Relaxed point defects in CdPbCaF6 (P-3m1)

Each is one defect in a periodic cell, named by the atoms that it adds and removes. Nearby atoms may have rearranged, and its site needn't be the most stable one. Unless it was free, the lattice is the bulk crystal's, which may come from another functional.

La in place of one Ca atom (Ca13Cd14F84LaPb14, charge +1), loosely relaxed in r2SCAN+rVV10:
126
Lattice="7.8739 6.819 0 9.8424 -3.4095 0 3.937 0 -19.2381" pbc="T T T"
F 11.813 -2.272 -18.459
F 5.907 1.141 -18.453
F 9.842 1.136 -18.455
F 17.718 1.135 -18.456
F 15.747 4.545 -18.452
F 11.813 4.552 -18.454
F 13.776 1.141 -18.45
Cd 9.845 -1.14 -17.758
Cd 13.777 -1.134 -17.753
Cd 7.876 2.275 -17.759
Cd 11.807 2.278 -17.751
Cd 15.744 2.272 -17.753
Cd 19.687 2.274 -17.754
Cd 13.78 5.686 -17.754
F 3.936 0.003 -17.029
F 7.878 0.001 -17.032
F 11.809 0 -17.027
F 15.749 0 -17.03
F 9.843 3.411 -17.03
F 13.775 3.415 -17.03
F 17.714 3.405 -17.033
F 9.851 -1.142 -15.47
F 13.781 -1.133 -15.465
F 7.876 2.274 -15.468
F 11.809 2.276 -15.464
F 15.737 2.273 -15.468
F 9.843 5.684 -15.465
F 13.782 5.697 -15.469
Pb 3.937 -0.001 -14.504
Pb 7.886 -0.003 -14.506
Pb 11.811 0.008 -14.501
Pb 15.753 0.002 -14.504
Pb 9.843 3.411 -14.487
Pb 13.774 3.427 -14.506
Pb 17.706 3.4 -14.506
F 11.801 -2.276 -13.509
F 5.916 1.132 -13.51
F 9.849 1.138 -13.491
F 17.716 1.132 -13.491
F 13.783 1.151 -13.51
F 15.748 4.548 -13.502
F 11.805 4.555 -13.491
F 3.935 0.014 -11.877
F 7.888 -0.003 -11.89
F 11.823 0 -11.877
F 15.742 -0.005 -11.879
F 9.844 3.411 -11.874
F 13.779 3.427 -11.892
F 17.709 3.407 -11.892
Ca 11.773 -2.289 -11.203
Ca 5.947 1.113 -11.205
Ca 9.856 1.138 -11.161
Ca 13.784 1.185 -11.205
Ca 7.868 4.539 -11.159
Ca 15.75 4.55 -11.172
Ca 11.807 4.559 -11.16
F 13.782 -1.133 -10.451
F 5.911 -1.134 -10.404
F 9.843 -1.137 -10.403
F 7.877 2.265 -10.404
F 11.822 2.281 -10.403
F 15.748 2.279 -10.406
F 9.832 5.688 -10.403
F 11.79 -2.279 -8.856
F 5.926 1.123 -8.858
F 13.788 1.163 -8.856
F 9.853 1.143 -8.832
F 7.87 4.541 -8.831
F 15.751 4.55 -8.841
F 11.805 4.555 -8.833
Ca 5.923 -1.187 -8.103
Ca 9.791 -1.119 -8.104
La 13.784 -1.136 -8.09
Ca 7.924 2.27 -8.104
Ca 11.794 2.322 -8.103
Ca 15.786 2.316 -8.105
Ca 9.812 5.644 -8.104
F 3.935 -0.027 -7.373
F 7.854 0.004 -7.367
F 11.792 0.018 -7.373
F 5.932 3.422 -7.37
F 9.843 3.412 -7.359
F 13.79 3.394 -7.368
F 17.728 3.43 -7.366
F 5.889 -1.147 -5.754
F 9.844 -1.111 -5.756
F 7.871 2.283 -5.753
F 11.809 2.268 -5.754
F 15.767 2.264 -5.756
F 9.852 5.686 -5.754
F 3.937 2.273 -5.675
Pb 7.856 -0.002 -4.751
Pb 13.795 3.398 -4.753
Pb 17.722 3.429 -4.753
Pb 3.941 -0.037 -4.656
Pb 11.78 0.023 -4.655
Pb 5.941 3.43 -4.656
Pb 9.845 3.409 -4.746
F 7.876 -2.272 -3.786
F 11.819 -2.268 -3.756
F 5.899 1.141 -3.756
F 9.822 1.142 -3.762
F 13.782 1.128 -3.756
F 11.822 4.524 -3.763
F 7.891 4.566 -3.766
F 3.939 -0.016 -2.214
F 7.871 -0.002 -2.221
F 11.8 0.01 -2.213
F 5.922 3.418 -2.213
F 9.845 3.414 -2.218
F 13.787 3.405 -2.221
F 17.718 3.42 -2.22
Cd 7.877 -2.273 -1.478
Cd 1.961 1.137 -1.461
Cd 5.914 1.129 -1.461
Cd 9.825 1.145 -1.461
Cd 13.785 1.146 -1.461
Cd 11.817 4.528 -1.461
Cd 7.89 4.561 -1.464
F 5.906 -1.143 -0.787
F 9.843 -1.13 -0.784
F 3.939 2.272 -0.799
F 7.871 2.278 -0.783
F 11.81 2.269 -0.783
F 15.755 2.273 -0.785
F 9.848 5.688 -0.785

La in place of one Ca atom (Ca13Cd14F84LaPb14, charge +1), loosely relaxed in HSE06:
126
Lattice="7.8739 6.819 0 9.8424 -3.4095 0 3.937 0 -19.2381" pbc="T T T"
F 11.815 -2.274 -18.466
F 5.905 1.143 -18.459
F 9.844 1.133 -18.461
F 13.776 1.137 -18.458
F 17.718 1.133 -18.462
F 15.746 4.547 -18.458
F 11.816 4.557 -18.455
Cd 9.847 -1.141 -17.752
Cd 7.877 2.276 -17.751
Cd 13.776 -1.134 -17.747
Cd 11.808 2.279 -17.742
Cd 15.744 2.271 -17.745
Cd 19.688 2.274 -17.746
Cd 13.783 5.688 -17.747
F 3.939 0.009 -17.021
F 7.879 0.005 -17.03
F 11.812 0.001 -17.023
F 15.747 0.001 -17.025
F 9.843 3.409 -17.027
F 13.778 3.411 -17.026
F 17.713 3.404 -17.03
F 9.85 -1.144 -15.458
F 7.875 2.279 -15.453
F 15.738 2.271 -15.452
F 9.84 5.683 -15.452
F 13.784 5.694 -15.456
F 13.781 -1.13 -15.448
F 11.809 2.275 -15.449
Pb 3.936 0.001 -14.489
Pb 7.887 -0.001 -14.495
Pb 11.812 0.004 -14.488
Pb 15.751 0.001 -14.486
Pb 9.842 3.412 -14.47
Pb 13.775 3.425 -14.49
Pb 17.706 3.402 -14.491
F 11.802 -2.279 -13.498
F 5.916 1.126 -13.499
F 9.853 1.14 -13.477
F 17.717 1.134 -13.477
F 13.779 1.155 -13.497
F 15.746 4.55 -13.489
F 11.806 4.555 -13.478
F 3.936 0.014 -11.861
F 7.887 -0.003 -11.878
F 11.826 -0.006 -11.863
F 15.739 -0.009 -11.866
F 9.845 3.412 -11.858
F 13.779 3.431 -11.874
F 17.707 3.407 -11.876
Ca 11.771 -2.294 -11.202
Ca 5.947 1.114 -11.203
Ca 9.857 1.138 -11.153
Ca 13.783 1.186 -11.202
Ca 7.868 4.537 -11.154
Ca 15.749 4.55 -11.165
Ca 11.806 4.561 -11.154
F 5.91 -1.126 -10.397
F 9.846 -1.136 -10.398
F 13.783 -1.135 -10.43
F 7.873 2.263 -10.398
F 11.825 2.278 -10.397
F 15.745 2.273 -10.402
F 9.832 5.69 -10.397
F 11.804 -2.272 -8.853
F 5.914 1.135 -8.85
F 13.788 1.147 -8.851
F 9.854 1.143 -8.828
F 7.869 4.54 -8.83
F 15.75 4.544 -8.84
F 11.807 4.554 -8.83
Ca 5.923 -1.188 -8.108
Ca 9.789 -1.122 -8.108
La 13.782 -1.134 -8.095
Ca 7.926 2.27 -8.107
Ca 11.792 2.322 -8.106
Ca 15.788 2.315 -8.109
Ca 9.813 5.644 -8.107
F 3.936 -0.008 -7.39
F 7.854 0.001 -7.381
F 11.805 0.008 -7.391
F 5.916 3.416 -7.386
F 9.843 3.416 -7.369
F 13.792 3.391 -7.379
F 17.73 3.429 -7.38
F 5.889 -1.146 -5.766
F 9.845 -1.113 -5.767
F 7.871 2.28 -5.765
F 11.808 2.263 -5.764
F 15.768 2.266 -5.766
F 9.852 5.691 -5.764
F 3.935 2.273 -5.703
Pb 7.858 0 -4.771
Pb 9.843 3.412 -4.764
Pb 13.793 3.398 -4.771
Pb 17.724 3.428 -4.772
Pb 3.937 -0.037 -4.664
Pb 11.78 0.023 -4.663
Pb 5.942 3.429 -4.667
F 7.873 -2.267 -3.807
F 11.822 -2.266 -3.771
F 5.898 1.141 -3.774
F 9.821 1.142 -3.781
F 13.785 1.125 -3.774
F 11.822 4.528 -3.781
F 7.889 4.564 -3.784
F 3.939 -0.015 -2.222
F 7.868 0.004 -2.229
F 11.8 0.013 -2.222
F 5.923 3.417 -2.224
F 9.841 3.414 -2.227
F 13.789 3.4 -2.232
F 17.716 3.417 -2.234
Cd 7.877 -2.273 -1.488
Cd 1.958 1.137 -1.466
Cd 5.915 1.128 -1.467
Cd 9.821 1.147 -1.468
Cd 13.786 1.148 -1.467
Cd 11.816 4.526 -1.469
Cd 7.891 4.563 -1.468
F 5.906 -1.146 -0.786
F 9.841 -1.132 -0.786
F 3.939 2.272 -0.798
F 7.87 2.284 -0.777
F 11.809 2.272 -0.78
F 15.757 2.273 -0.782
F 9.846 5.689 -0.783

La in place of one Ca atom (Ca13Cd14F84LaPb14, atomic moments summing to 0.5 μB), relaxed in HSE06:
126
Lattice="7.8739 6.819 0 9.8424 -3.4095 0 3.937 0 -19.2381" pbc="T T T"
F 11.812 -2.267 -18.442
F 5.911 1.143 -18.436
F 9.844 1.132 -18.441
F 13.776 1.138 -18.44
F 17.717 1.134 -18.441
F 15.747 4.545 -18.437
F 11.814 4.554 -18.432
Cd 9.846 -1.143 -17.754
Cd 7.876 2.276 -17.756
Cd 13.777 -1.133 -17.749
Cd 11.809 2.279 -17.745
Cd 15.744 2.271 -17.749
Cd 19.687 2.274 -17.748
Cd 13.783 5.687 -17.748
F 3.937 0.009 -16.98
F 7.877 -0.003 -16.985
F 11.818 0.003 -16.978
F 15.746 0.002 -16.982
F 9.838 3.41 -16.983
F 13.775 3.408 -16.982
F 17.715 3.403 -16.987
F 9.853 -1.141 -15.427
F 13.783 -1.13 -15.417
F 7.874 2.274 -15.425
F 11.805 2.275 -15.418
F 15.738 2.272 -15.424
F 9.84 5.683 -15.421
F 13.781 5.691 -15.424
Pb 3.934 0.003 -14.484
Pb 7.888 -0.001 -14.492
Pb 11.813 0.004 -14.484
Pb 15.752 0.002 -14.484
Pb 9.84 3.411 -14.468
Pb 13.774 3.423 -14.486
Pb 17.707 3.404 -14.487
F 11.801 -2.279 -13.483
F 5.916 1.126 -13.485
F 9.853 1.14 -13.463
F 17.716 1.137 -13.463
F 13.783 1.153 -13.481
F 15.741 4.548 -13.474
F 11.805 4.555 -13.464
F 3.936 0.014 -11.831
F 7.889 -0.004 -11.847
F 11.826 -0.005 -11.83
F 15.74 -0.009 -11.837
F 9.845 3.412 -11.829
F 13.778 3.431 -11.844
F 17.705 3.407 -11.847
Ca 11.77 -2.294 -11.201
Ca 5.949 1.113 -11.202
Ca 9.857 1.139 -11.152
Ca 13.783 1.187 -11.201
Ca 7.869 4.537 -11.153
Ca 11.806 4.559 -11.153
Ca 15.749 4.55 -11.163
F 5.909 -1.126 -10.394
F 9.847 -1.135 -10.395
F 13.786 -1.134 -10.433
F 7.872 2.265 -10.396
F 11.825 2.278 -10.394
F 15.745 2.272 -10.399
F 9.833 5.691 -10.395
F 11.804 -2.272 -8.863
F 5.915 1.135 -8.86
F 13.79 1.148 -8.861
F 9.852 1.143 -8.836
F 7.869 4.54 -8.838
F 15.75 4.545 -8.848
F 11.808 4.555 -8.838
Ca 5.925 -1.191 -8.111
Ca 9.788 -1.122 -8.111
La 13.78 -1.134 -8.096
Ca 7.928 2.27 -8.11
Ca 11.793 2.323 -8.11
Ca 15.79 2.317 -8.112
Ca 9.813 5.646 -8.111
F 3.937 -0.01 -7.426
F 7.851 0.002 -7.414
F 11.802 0.009 -7.427
F 5.92 3.418 -7.422
F 9.844 3.417 -7.403
F 13.793 3.389 -7.413
F 17.732 3.43 -7.415
F 5.888 -1.148 -5.786
F 9.838 -1.112 -5.787
F 7.873 2.278 -5.785
F 11.809 2.264 -5.785
F 15.772 2.266 -5.785
F 9.854 5.695 -5.785
F 3.935 2.276 -5.725
Pb 7.859 0 -4.774
Pb 9.846 3.414 -4.768
Pb 13.794 3.395 -4.77
Pb 17.726 3.43 -4.772
Pb 3.934 -0.036 -4.672
Pb 11.777 0.022 -4.672
Pb 5.942 3.43 -4.674
F 7.874 -2.265 -3.837
F 11.824 -2.262 -3.803
F 5.897 1.143 -3.791
F 9.815 1.146 -3.82
F 13.785 1.119 -3.812
F 11.827 4.53 -3.816
F 7.889 4.564 -3.819
F 3.935 -0.019 -2.257
F 7.87 0.004 -2.265
F 11.793 0.022 -2.261
F 5.925 3.423 -2.259
F 9.844 3.414 -2.272
F 13.792 3.397 -2.274
F 17.717 3.415 -2.28
Cd 7.879 -2.272 -1.483
Cd 1.957 1.135 -1.463
Cd 5.914 1.128 -1.463
Cd 9.823 1.146 -1.467
Cd 13.787 1.151 -1.465
Cd 11.813 4.523 -1.467
Cd 7.89 4.564 -1.466
F 5.903 -1.143 -0.804
F 9.843 -1.139 -0.798
F 3.943 2.27 -0.819
F 7.866 2.282 -0.795
F 11.81 2.273 -0.795
F 15.76 2.277 -0.794
F 9.842 5.687 -0.795
